Relaxed surfaces of FeBe12 (I4/mmm)

Miller indices refer to the conventional cell with roughly a = 7.2 Å, c = 4.1 Å. A slab's termination, or an adsorbate's site, needn't be the most stable one. Unless it was free, the lattice is the bulk crystal's, which may come from another functional.

A (301) slab (240 Be and 20 Fe atoms, net moment 1.9 μB), relaxed in r2SCAN with the first 76 atoms held:
260
Lattice="14.2445 0 0 0 14.3619 0 0 0 24.4762" pbc="T T F"
Be 6.159 0 10.454
Be 13.282 3.59 10.454
Be 6.159 7.181 10.454
Be 13.282 10.771 10.454
Be 1.849 1.525 11.204
Be 5.41 1.795 11.204
Be 12.533 1.795 11.204
Be 8.972 2.066 11.204
Be 8.972 5.115 11.204
Be 5.41 5.386 11.204
Be 12.533 5.386 11.204
Be 1.849 5.656 11.204
Be 1.849 8.706 11.204
Be 5.41 8.976 11.204
Be 12.533 8.976 11.204
Be 8.972 9.247 11.204
Be 8.972 12.296 11.204
Be 5.41 12.567 11.204
Be 12.533 12.567 11.204
Be 1.849 12.837 11.204
Be 11.784 0 11.955
Be 4.662 3.59 11.955
Be 11.784 7.181 11.955
Be 4.662 10.771 11.955
Fe 0.079 0 12.238
Be 9.53 0 12.161
Be 7.201 1.108 12.238
Be 3.64 1.795 12.238
Be 10.762 1.795 12.238
Be 0.079 2.482 12.238
Be 2.408 3.59 12.161
Fe 7.201 3.59 12.238
Be 0.079 4.699 12.238
Be 3.64 5.386 12.238
Be 10.762 5.386 12.238
Be 7.201 6.073 12.238
Fe 0.079 7.181 12.238
Be 9.53 7.181 12.161
Be 7.201 8.289 12.238
Be 3.64 8.976 12.238
Be 10.762 8.976 12.238
Be 0.079 9.663 12.238
Be 2.408 10.771 12.161
Fe 7.201 10.771 12.238
Be 0.079 11.88 12.238
Be 3.64 12.567 12.238
Be 10.762 12.567 12.238
Be 7.201 13.254 12.238
Be 4.871 0 12.315
Be 11.994 3.59 12.315
Be 4.871 7.181 12.315
Be 11.994 10.771 12.315
Be 2.618 0 12.521
Be 9.74 3.59 12.521
Be 2.618 7.181 12.521
Be 9.74 10.771 12.521
Be 12.552 1.525 13.272
Be 1.869 1.795 13.272
Be 8.991 1.795 13.272
Be 5.43 2.066 13.272
Be 5.43 5.115 13.272
Be 1.869 5.386 13.272
Be 8.991 5.386 13.272
Be 12.552 5.656 13.272
Be 12.552 8.706 13.272
Be 1.869 8.976 13.272
Be 8.991 8.976 13.272
Be 5.43 9.247 13.272
Be 5.43 12.296 13.272
Be 1.869 12.567 13.272
Be 8.991 12.567 13.272
Be 12.552 12.837 13.272
Be 8.242 0 14.022
Be 1.12 3.59 14.022
Be 8.242 7.181 14.022
Be 1.12 10.771 14.022
Be 5.922 1.212 7.097
Be 13.052 4.947 7.104
Be 13.059 9.426 7.105
Be 5.926 13.141 7.102
Be 8.552 1.261 7.208
Be 1.462 2.429 7.179
Be 1.412 4.84 7.173
Be 1.417 9.529 7.172
Be 1.477 11.94 7.174
Be 8.547 13.097 7.209
Be 11.772 3.51 7.841
Be 10.822 5.337 7.836
Be 10.811 9.029 7.849
Be 2.08 14.352 7.829
Be 3.585 1.77 7.908
Be 9.367 3.506 7.926
Be 2.192 7.177 7.898
Be 9.353 10.854 7.931
Be 11.773 10.852 7.852
Be 3.586 12.58 7.898
Be 4.514 14.358 7.937
Be 10.651 1.809 8.038
Be 3.561 5.452 7.986
Be 4.739 7.17 7.953
Be 12.113 7.18 7.999
Be 3.569 8.891 7.991
Be 10.647 12.553 8.035
Be 14.212 1.083 8.128
Be 4.927 3.542 8.091
Be 4.932 10.818 8.1
Be 14.203 13.247 8.116
Be 7.126 2.543 8.205
Be 7.111 4.626 8.185
Be 0.035 6.139 8.24
Be 0.041 8.232 8.242
Be 7.125 9.718 8.188
Be 7.128 11.809 8.21
Be 11.914 14.354 8.209
Fe 7.214 0.008 8.416
Be 9.739 0 8.444
Fe 0.095 3.628 8.394
Be 2.677 3.601 8.406
Fe 7.186 7.206 8.402
Be 9.889 7.177 8.356
Fe 0.106 10.724 8.4
Be 2.69 10.754 8.405
Be 8.972 5.397 8.957
Be 5.416 5.592 9.034
Be 5.429 8.746 9.046
Be 8.965 8.961 8.969
Be 5.368 1.5 9.104
Be 1.841 1.771 9.092
Be 12.509 2.049 9.066
Be 12.541 5.071 9.101
Be 1.838 5.386 9.125
Be 1.836 8.98 9.122
Be 12.541 9.288 9.101
Be 12.501 12.313 9.072
Be 1.845 12.578 9.097
Be 5.371 12.857 9.105
Be 8.926 1.768 9.154
Be 8.934 12.586 9.158
Be 8.252 3.6 9.885
Be 1.109 7.181 9.914
Be 8.252 10.767 9.887
Be 1.115 14.358 9.916
Be 5.962 3.597 10.021
Be 13.065 7.182 10.026
Be 5.966 10.764 10.028
Be 13.115 14.36 10.008
Be 10.741 1.112 10.14
Be 0.064 1.829 10.144
Be 3.628 2.475 10.122
Be 3.637 4.715 10.117
Be 7.214 5.436 10.135
Be 10.772 6.048 10.079
Be 10.772 8.311 10.081
Be 3.647 9.638 10.113
Be 3.631 11.882 10.122
Be 0.065 12.522 10.136
Be 10.743 13.246 10.139
Be 7.179 1.773 10.175
Fe 10.748 3.572 10.184
Be 0.077 5.346 10.186
Fe 3.628 7.164 10.18
Be 8.586 7.185 10.206
Be 7.215 8.945 10.162
Be 0.077 9.019 10.188
Fe 10.754 10.806 10.186
Be 7.183 12.597 10.17
Fe 3.616 14.356 10.161
Be 8.429 0 10.33
Be 1.347 3.582 10.281
Be 1.35 10.777 10.285
Be 5.891 0.003 14.169
Be 13.021 3.58 14.244
Be 5.928 7.181 14.233
Fe 10.787 7.171 14.209
Be 13.032 10.781 14.239
Fe 10.744 14.344 14.199
Be 3.642 1.113 14.32
Be 0.079 1.797 14.287
Be 7.197 1.758 14.325
Fe 3.646 3.59 14.307
Be 10.789 4.699 14.34
Be 0.083 5.35 14.342
Be 7.219 5.421 14.339
Be 3.672 6.072 14.335
Be 3.672 8.292 14.336
Be 7.22 8.946 14.33
Be 0.087 9.015 14.338
Be 10.792 9.654 14.343
Fe 3.64 10.793 14.289
Be 0.079 12.556 14.294
Be 7.196 12.611 14.337
Be 3.634 13.252 14.324
Be 10.755 2.457 14.364
Be 10.76 11.898 14.353
Be 1.34 14.36 14.422
Be 8.464 3.572 14.472
Be 1.322 7.182 14.45
Be 8.466 10.786 14.47
Be 6.168 3.606 14.603
Be 13.281 7.183 14.56
Be 6.166 10.757 14.605
Be 13.256 14.36 14.645
Be 1.88 2.053 15.341
Be 9.042 5.668 15.346
Be 9.033 8.694 15.348
Be 1.885 12.304 15.343
Be 8.957 1.521 15.432
Be 5.403 1.785 15.359
Be 1.858 5.139 15.421
Be 1.866 9.224 15.418
Be 12.582 12.522 15.449
Be 5.402 12.579 15.369
Be 8.967 12.839 15.425
Be 12.593 1.842 15.46
Be 12.599 5.34 15.472
Be 5.51 5.417 15.476
Be 5.529 8.929 15.49
Be 12.613 9.034 15.479
Be 4.56 0.001 16.013
Fe 7.088 0 16.077
Fe 0.158 3.458 16.109
Be 11.692 3.578 16.075
Be 4.605 7.178 16.074
Fe 7.323 7.183 16.101
Be 11.695 10.779 16.071
Fe 0.169 10.894 16.109
Be 0.129 1.043 16.29
Be 0.181 6.16 16.295
Be 2.461 7.184 16.291
Be 0.187 8.214 16.302
Be 7.329 9.743 16.332
Be 0.116 13.294 16.31
Be 7.248 2.477 16.363
Be 9.506 3.654 16.413
Be 7.317 4.644 16.352
Be 3.706 5.352 16.419
Be 9.993 7.179 16.428
Be 3.715 9.006 16.424
Be 9.504 10.715 16.421
Be 7.262 11.904 16.385
Be 12.001 14.359 16.433
Be 3.64 1.832 16.537
Be 10.776 1.772 16.49
Be 5.039 3.543 16.539
Be 12.242 7.187 16.502
Be 10.82 8.98 16.547
Be 5.035 10.816 16.538
Be 10.776 12.582 16.48
Be 2.245 14.357 16.508
Be 9.771 14.356 16.546
Be 2.604 3.621 16.565
Be 10.818 5.377 16.563
Be 2.626 10.74 16.559
Be 3.639 12.54 16.564
Be 5.699 1.196 17.292
Be 5.702 13.176 17.3
Be 1.603 2.033 17.358
Be 8.723 5.914 17.364
Be 8.721 8.446 17.362
Be 1.6 12.314 17.364
